Relaxed crystal structures

Pb3Sb2Te2S4 (R-3m), relaxed in r2SCAN+rVV10:
{"group": "R-3m", "cell": {"a": 4.18, "c": 60.887}, "sites": [["Pb", "3a", 0, 0, 0], ["Pb", "6c", 0, 0, 0.2766], ["Sb", "6c", 0, 0, 0.4456], ["Te", "6c", 0, 0, 0.1927], ["S", "6c", 0, 0, 0.0848], ["S", "6c", 0, 0, 0.3617]]}

Pb3Sb2Te6 (R-3m), relaxed in r2SCAN+rVV10:
{"group": "R-3m", "cell": {"a": 4.442, "c": 64.7}, "sites": [["Pb", "3a", 0, 0, 0], ["Pb", "6c", 0, 0, 0.2731], ["Sb", "6c", 0, 0, 0.4533], ["Te", "6c", 0, 0, 0.1887], ["Te", "6c", 0, 0, 0.0902], ["Te", "6c", 0, 0, 0.3634]]}

Pb3Sb2Te6 (P2/m), relaxed in r2SCAN+rVV10:
{"group": "P2/m", "cell": {"a": 7.858, "b": 4.439, "c": 11.21, "beta": 89.1}, "sites": [["Pb", "1e", 0.5, 0.5, 0], ["Pb", "2n", 0.8334, 0.5, 0.3372], ["Sb", "2m", 0.3392, 0, 0.321], ["Te", "2n", 0.1802, 0.5, 0.1782], ["Te", "1h", 0.5, 0.5, 0.5], ["Te", "2m", 0.6558, 0, 0.1717], ["Te", "1c", 0, 0, 0.5]]}

Pb5Sb2Te5 (P3m1), relaxed in r2SCAN+rVV10:
{"group": "P3m1", "cell": {"a": 4.518, "c": 22.878}, "sites": [["Sb", "1a", 0, 0, 0], ["Sb", "1b", "1/3", "2/3", 0.0641], ["Pb", "1c", "2/3", "1/3", 0.1573], ["Te", "1a", 0, 0, 0.2323], ["Pb", "1b", "1/3", "2/3", 0.3257], ["Te", "1c", "2/3", "1/3", 0.401], ["Pb", "1a", 0, 0, 0.4946], ["Te", "1b", "1/3", "2/3", 0.5699], ["Pb", "1c", "2/3", "1/3", 0.6636], ["Te", "1a", 0, 0, 0.7389], ["Pb", "1b", "1/3", "2/3", 0.833], ["Te", "1c", "2/3", "1/3", 0.908]]}

Pb4Te3S (Pm-3m), relaxed in r2SCAN+rVV10:
{"group": "Pm-3m", "cell": {"a": 6.378}, "sites": [["S", "1a", 0, 0, 0], ["Te", "3c", 0, 0.5, 0.5], ["Pb", "3d", 0.5, 0, 0], ["Pb", "1b", 0.5, 0.5, 0.5]]}

Pb3Sb2Te6 (C2/m), relaxed in r2SCAN+rVV10:
{"group": "C2/m", "cell": {"a": 23.701, "b": 4.436, "c": 7.741, "beta": 108.99}, "sites": [["Pb", "2d", 0, 0.5, 0.5], ["Pb", "4i", 0.327, 0, 0.6625], ["Sb", "4i", 0.1555, 0, 0.8216], ["Te", "4i", 0.0865, 0, 0.4258], ["Te", "4i", 0.5844, 0, 0.9162], ["Te", "4i", 0.2538, 0, 0.236]]}
